Relaxed crystal structures

RbLiMoO4 (Cc), relaxed in HSE06:
{"group": "Cc", "cell": {"a": 9.827, "b": 5.725, "c": 10.069, "beta": 110.68}, "sites": [["Rb", "4a", 0, 0.2231, 0], ["Li", "4a", 0.1218, 0.2424, 0.3719], ["Mo", "4a", 0.2471, 0.2495, 0.7478], ["O", "4a", 0.1246, 0.0562, 0.7818], ["O", "4a", 0.2036, 0.4626, 0.278], ["O", "4a", 0.2352, 0.2186, 0.5707], ["O", "4a", 0.4253, 0.1879, 0.8607]]}

Rb2WO4 (C2/m), relaxed in HSE06:
{"group": "C2/m", "cell": {"a": 12.935, "b": 6.382, "c": 7.939, "beta": 115.97}, "sites": [["Rb", "4i", 0.5103, 0, 0.2355], ["Rb", "4i", 0.8441, 0, 0.2535], ["W", "4i", 0.1759, 0, 0.2266], ["O", "4i", 0.3259, 0, 0.3763], ["O", "4i", 0.0931, 0, 0.3557], ["O", "8j", 0.1438, 0.2273, 0.084]]}

Rb2WO4 (C2/m), relaxed in LDA:
{"group": "C2/m", "cell": {"a": 12.533, "b": 6.075, "c": 7.652, "beta": 115.6}, "sites": [["Rb", "4i", 0.5105, 0, 0.2379], ["Rb", "4i", 0.8447, 0, 0.2555], ["W", "4i", 0.1739, 0, 0.2214], ["O", "4i", 0.3284, 0, 0.376], ["O", "4i", 0.0874, 0, 0.3544], ["O", "8j", 0.1412, 0.2382, 0.0733]]}

RbBaAsO4 (C2/m), relaxed in HSE06:
{"group": "C2/m", "cell": {"a": 12.681, "b": 5.848, "c": 7.978, "beta": 124.2}, "sites": [["Ba", "4i", 0.5498, 0, 0.2628], ["Rb", "4i", 0.8583, 0, 0.2514], ["As", "4i", 0.1922, 0, 0.2161], ["O", "4i", 0.3544, 0, 0.3425], ["O", "4i", 0.1516, 0, 0.3854], ["O", "8j", 0.137, 0.2397, 0.0741]]}

RbLuHfO4 (P21/m), relaxed in HSE06:
{"group": "P2_1/m", "cell": {"a": 5.709, "b": 6.538, "c": 7.031, "beta": 105.71}, "sites": [["Rb", "2e", 0.1991, 0.25, 0.4958], ["Lu", "2e", -0.0083, 0.25, -0.0186], ["Hf", "2b", 0.5, 0, 0], ["O", "2e", 0.3909, 0.25, 0.1482], ["O", "2e", 0.4068, 0.75, 0.1582], ["O", "4f", 0.8677, 0.0052, 0.1562]]}

RbLuHfO4 (P2/c), relaxed in HSE06:
{"group": "P2/c", "cell": {"a": 7.04, "b": 6.582, "c": 5.676, "beta": 102.39}, "sites": [["Rb", "2f", 0.5, 0.2205, 0.25], ["Lu", "2e", 0, 0.1252, 0.75], ["Hf", "2e", 0, 0.6248, 0.75], ["O", "4g", 0.1554, 0.8616, 0.945], ["O", "4g", 0.1501, 0.3856, 0.9669]]}

RbLuSiO4 (P21), relaxed in HSE06:
{"group": "P2_1", "cell": {"a": 5.481, "b": 5.55, "c": 7.612, "beta": 106.83}, "sites": [["Rb", "2a", 0.3134, 0.26, 0.0728], ["Lu", "2a", 0.2231, 0.2968, 0.5418], ["Si", "2a", 0.2359, 0.7589, 0.3403], ["O", "2a", 0.0654, 1.0001, 0.3449], ["O", "2a", 0.0186, 0.5475, 0.3051], ["O", "2a", 0.4256, 0.6877, 0.5429], ["O", "2a", 0.4221, 0.7706, 0.2103]]}

RbScHfO4 (P21/m), relaxed in HSE06:
{"group": "P2_1/m", "cell": {"a": 5.521, "b": 6.383, "c": 6.959, "beta": 104.69}, "sites": [["Rb", "2e", 0.1935, 0.25, 0.4947], ["Sc", "2e", -0.0054, 0.25, -0.0141], ["Hf", "2b", 0.5, 0, 0], ["O", "2e", 0.3825, 0.25, 0.1498], ["O", "2e", 0.3928, 0.75, 0.1575], ["O", "4f", 0.8772, 0.0027, 0.1529]]}

RbBaTaO4 (P21/m), relaxed in HSE06:
{"group": "P2_1/m", "cell": {"a": 6.947, "b": 6.503, "c": 8.147, "beta": 91.04}, "sites": [["Rb", "2e", 0.108, 0.25, 0.1368], ["Ba", "2e", 0.3172, 0.25, 0.5816], ["Ta", "2e", 0.821, 0.25, 0.6403], ["O", "2e", 0.0167, 0.25, 0.7983], ["O", "2e", 0.9427, 0.25, 0.4434], ["O", "4f", 0.3444, 0.526, 0.3481]]}

RbMgTaO4 (P21/m), relaxed in HSE06:
{"group": "P2_1/m", "cell": {"a": 5.343, "b": 6.162, "c": 6.844, "beta": 104.22}, "sites": [["Rb", "2e", 0.175, 0.25, 0.4901], ["Mg", "2e", -0.0066, 0.25, -0.0123], ["Ta", "2b", 0.5, 0, 0], ["O", "2e", 0.4034, 0.25, 0.1574], ["O", "2e", 0.4069, 0.75, 0.1613], ["O", "4f", 0.8606, 0.0017, 0.1489]]}

RbScHfO4 (P-1), relaxed in HSE06:
{"group": "P-1", "cell": {"a": 5.518, "b": 6.388, "c": 6.98, "alpha": 102.82, "beta": 82.19, "gamma": 90.11}, "sites": [["Rb", "2i", 0.2066, 0.2519, 0.497], ["Sc", "2i", 0.2521, 0.1182, -0.011], ["Hf", "2i", 0.2501, 0.6308, 0.0039], ["O", "2i", 0.0599, 0.9104, 0.1559], ["O", "2i", 0.0524, 0.4151, 0.1535], ["O", "2i", 0.5571, 0.1661, 0.1489], ["O", "2i", 0.5577, 0.6569, 0.1541]]}

RbScHfO4 (C2/m), relaxed in HSE06:
{"group": "C2/m", "cell": {"a": 16.882, "b": 4.003, "c": 6.38, "beta": 100.31}, "sites": [["Rb", "4i", 0.4858, 0.5, 0.2437], ["Sc", "4i", 0.312, 0, 0.1525], ["Hf", "4i", 0.3176, 0, 0.66], ["O", "4i", 0.3888, 0, 0.4426], ["O", "4i", 0.3906, 0, 0.94], ["O", "4i", 0.2181, 0, 0.3656], ["O", "4i", 0.2229, 0, 0.856]]}

RbScHfO4 (C2/m), relaxed in HSE06:
{"group": "C2/m", "cell": {"a": 5.117, "b": 16.528, "c": 5.119, "beta": 102.87}, "sites": [["Rb", "4i", 0.2374, 0, 0.7628], ["Sc", "4g", 0, 0.1858, 0], ["Hf", "4h", 0, 0.3163, 0.5], ["O", "8j", 0.2463, 0.3902, 0.7481], ["O", "8j", 0.2494, 0.2797, 0.2535]]}

RbLuHfO4 (C2/m), relaxed in r2SCAN:
{"group": "C2/m", "cell": {"a": 5.218, "b": 16.737, "c": 5.239, "beta": 102.2}, "sites": [["Rb", "4i", 0.2652, 0, 0.7353], ["Lu", "4g", 0, 0.1816, 0], ["Hf", "4h", 0, 0.3157, 0.5], ["O", "8j", 0.2298, 0.3926, 0.7346], ["O", "8j", 0.2463, 0.2793, 0.2594]]}
